Relaxed point defects in ScWB2 (Cmcm)

Each is one defect in a periodic cell, named by the atoms that it adds and removes. Nearby atoms may have rearranged, and its site needn't be the most stable one. Unless it was free, the lattice is the bulk crystal's, which may come from another functional.

Ag in place of one Sc atom (AgB40Sc19W20), relaxed in r2SCAN:
80
Lattice="0 0 -10.5759 -7.7672 5.7791 -5.288 15.5344 0 21.1519" pbc="T T T"
B -3.115 2.916 -10.12
W -1.541 1.465 -9.254
Sc -4.675 4.675 -9.254
B -3.115 2.916 -8.388
B -1.56 2.872 -7.472
Sc 0 1.109 -6.607
W -3.108 4.349 -6.604
B -1.558 2.865 -5.741
B 1.558 2.865 -5.741
B -3.117 2.917 -4.831
B 0 2.928 -4.831
W -1.546 1.435 -3.966
W 1.546 1.435 -3.966
Sc -4.706 4.691 -3.966
Sc -1.558 4.674 -3.966
Sc 1.558 4.674 -3.966
B -3.117 2.917 -3.101
B 0 2.928 -3.101
B 3.117 2.917 -3.101
B -1.558 2.865 -2.191
B 1.558 2.865 -2.191
Sc 0 1.109 -1.325
Sc 3.103 1.104 -1.318
W -3.108 4.349 -1.328
W 3.108 4.349 -1.328
W 0 4.356 -1.317
B -1.56 2.872 -0.46
B 1.56 2.872 -0.46
B 4.665 2.863 -0.46
B 0 2.934 0.451
B 3.115 2.916 0.456
W 4.659 1.42 1.322
W 7.767 1.428 1.322
W 1.541 1.465 1.322
Sc -1.562 4.673 1.322
Sc 1.562 4.673 1.322
Sc 4.675 4.675 1.322
B 0 2.934 2.193
B 3.115 2.916 2.188
B 6.214 2.911 2.191
B 7.767 2.832 3.099
B 1.56 2.872 3.104
B 4.665 2.863 3.104
Sc 3.103 1.104 3.962
Sc 6.213 1.093 3.96
Sc 9.321 1.093 3.96
W 3.108 4.349 3.972
W 6.234 4.329 3.971
W 0 4.356 3.961
B 7.767 2.838 4.835
B 4.666 2.862 4.836
B 3.117 2.917 5.745
B 6.229 2.875 5.735
B 9.305 2.875 5.735
W 4.659 1.427 6.61
W 7.767 1.385 6.61
W 10.876 1.427 6.61
Sc 4.706 4.691 6.61
Ag 7.767 4.96 6.61
B 6.229 2.875 7.485
B 9.305 2.875 7.485
B 7.767 2.838 8.385
B 4.666 2.862 8.384
B 10.869 2.862 8.384
W 6.234 4.329 9.249
W 9.301 4.329 9.249
Sc 6.213 1.093 9.26
Sc 9.321 1.093 9.26
Sc 12.432 1.104 9.258
B 7.767 2.832 10.121
B 10.87 2.863 10.116
B 6.214 2.911 11.029
B 9.321 2.911 11.029
W 10.875 1.42 11.898
Sc 7.767 4.658 11.898
B 9.321 2.911 12.767
B 10.87 2.863 13.68
Sc 12.432 1.104 14.538
W 9.301 4.329 14.547
B 10.869 2.862 15.412

Ag in place of one W atom (AgB40Sc20W19, net moment 1 μB), relaxed in r2SCAN:
80
Lattice="0 0 -10.5759 -7.7672 5.7791 -5.288 15.5344 0 21.1519" pbc="T T T"
B -3.113 2.908 -10.119
W -1.557 1.428 -9.254
Sc -4.653 4.667 -9.254
B -3.113 2.908 -8.389
B -1.555 2.851 -7.47
Sc 0 1.103 -6.61
W 0 4.324 -6.581
W -3.085 4.352 -6.618
B -1.561 2.858 -5.744
B 1.561 2.858 -5.744
B -3.116 2.909 -4.828
B 0 2.893 -4.828
W -1.56 1.427 -3.966
W 1.56 1.427 -3.966
Sc -4.649 4.69 -3.966
Sc -1.553 4.668 -3.966
Sc 1.553 4.668 -3.966
B -3.116 2.909 -3.104
B 0 2.893 -3.104
B 3.116 2.909 -3.104
B -1.561 2.858 -2.188
B 1.561 2.858 -2.188
W 0 4.324 -1.351
Sc 0 1.103 -1.322
Sc 3.116 1.108 -1.32
W -3.085 4.352 -1.314
W 3.085 4.352 -1.314
B -1.555 2.851 -0.461
B 1.555 2.851 -0.461
B 4.665 2.876 -0.46
B 0 2.912 0.455
B 3.113 2.908 0.457
W 1.557 1.428 1.322
W 4.664 1.431 1.322
W 7.767 1.427 1.322
Sc -1.573 4.609 1.322
Sc 1.573 4.609 1.322
Sc 4.653 4.667 1.322
B 0 2.912 2.189
B 3.113 2.908 2.187
B 6.219 2.915 2.188
B 1.555 2.851 3.105
B 4.665 2.876 3.104
B 7.767 2.854 3.107
Sc 3.116 1.108 3.964
Sc 6.215 1.122 3.955
Sc 9.32 1.122 3.955
W 3.085 4.352 3.958
W 6.222 4.359 3.959
B 4.663 2.888 4.831
B 7.767 2.919 4.818
B 3.116 2.909 5.748
B 6.192 2.964 5.741
B 9.343 2.964 5.741
Ag 7.767 1.171 6.61
W 4.688 1.448 6.61
W 10.846 1.448 6.61
Sc 4.649 4.69 6.61
Sc 7.767 4.703 6.61
B 6.192 2.964 7.479
B 9.343 2.964 7.479
B 4.663 2.888 8.389
B 7.767 2.919 8.402
B 10.871 2.888 8.389
Sc 6.215 1.122 9.265
Sc 9.32 1.122 9.265
Sc 12.418 1.108 9.256
W 6.222 4.359 9.261
W 9.312 4.359 9.261
B 7.767 2.854 10.113
B 10.869 2.876 10.116
B 6.219 2.915 11.032
B 9.316 2.915 11.032
W 10.87 1.431 11.898
Sc 7.767 4.681 11.898
B 9.316 2.915 12.764
B 10.869 2.876 13.68
Sc 12.418 1.108 14.54
W 9.312 4.359 14.535
B 10.871 2.888 15.407

Ag in place of one B atom (AgB39Sc20W20), relaxed in r2SCAN:
80
Lattice="0 0 -10.5759 -7.7672 5.7791 -5.288 15.5344 0 21.1519" pbc="T T T"
B -3.168 2.927 -10.123
Sc -4.69 4.67 -9.261
W -1.698 1.341 -9.172
B -3.122 2.929 -8.385
B -1.581 2.828 -7.446
W -3.112 4.344 -6.604
W 0 4.304 -6.615
Sc 0 1.041 -6.51
B -1.571 2.853 -5.724
B 1.571 2.853 -5.724
B -3.117 2.911 -4.832
B 0 2.892 -4.84
W -1.563 1.437 -3.956
W 1.563 1.437 -3.956
Sc -4.656 4.655 -3.972
Sc -1.562 4.673 -3.998
Sc 1.562 4.673 -3.998
B -3.118 2.924 -3.114
B 0 2.923 -3.109
B 3.118 2.924 -3.114
B -1.569 2.892 -2.216
B 1.569 2.892 -2.216
W 0 4.514 -1.548
Sc 0 1.063 -1.381
W -3.149 4.378 -1.356
W 3.149 4.378 -1.356
Sc 3.139 1.091 -1.332
B -1.776 2.871 -0.537
B 1.776 2.871 -0.537
B 4.699 2.863 -0.455
Ag 0 3.022 0.44
B 3.168 2.927 0.453
W 4.665 1.421 1.325
W 7.767 1.424 1.34
Sc 4.69 4.67 1.315
W 1.698 1.341 1.404
Sc -1.67 4.777 1.371
Sc 1.67 4.777 1.371
B 3.122 2.929 2.191
B 6.222 2.918 2.188
B 0 2.703 2.432
B 1.581 2.828 3.13
B 4.668 2.867 3.099
B 7.767 2.873 3.103
Sc 3.121 1.108 3.98
Sc 6.209 1.13 3.961
Sc 9.326 1.13 3.961
W 3.112 4.344 3.972
W 6.212 4.354 3.967
B 4.667 2.868 4.828
B 7.767 2.875 4.833
B 3.117 2.911 5.744
B 6.22 2.918 5.745
B 9.315 2.918 5.745
W 4.662 1.439 6.604
W 7.767 1.426 6.602
W 10.872 1.439 6.604
Sc 4.656 4.655 6.604
Sc 7.767 4.678 6.611
B 6.22 2.914 7.473
B 9.314 2.914 7.473
B 4.671 2.858 8.387
B 7.767 2.856 8.386
B 10.863 2.858 8.387
Sc 12.395 1.091 9.243
W 6.218 4.346 9.248
W 9.316 4.346 9.248
Sc 6.227 1.104 9.262
Sc 9.307 1.104 9.262
B 7.767 2.86 10.118
B 10.835 2.863 10.121
B 6.232 2.911 11.031
B 9.303 2.911 11.031
W 10.87 1.421 11.901
Sc 7.767 4.67 11.901
B 9.313 2.918 12.763
B 10.866 2.867 13.675
W 9.322 4.354 14.543
Sc 12.414 1.108 14.556
B 10.867 2.868 15.404
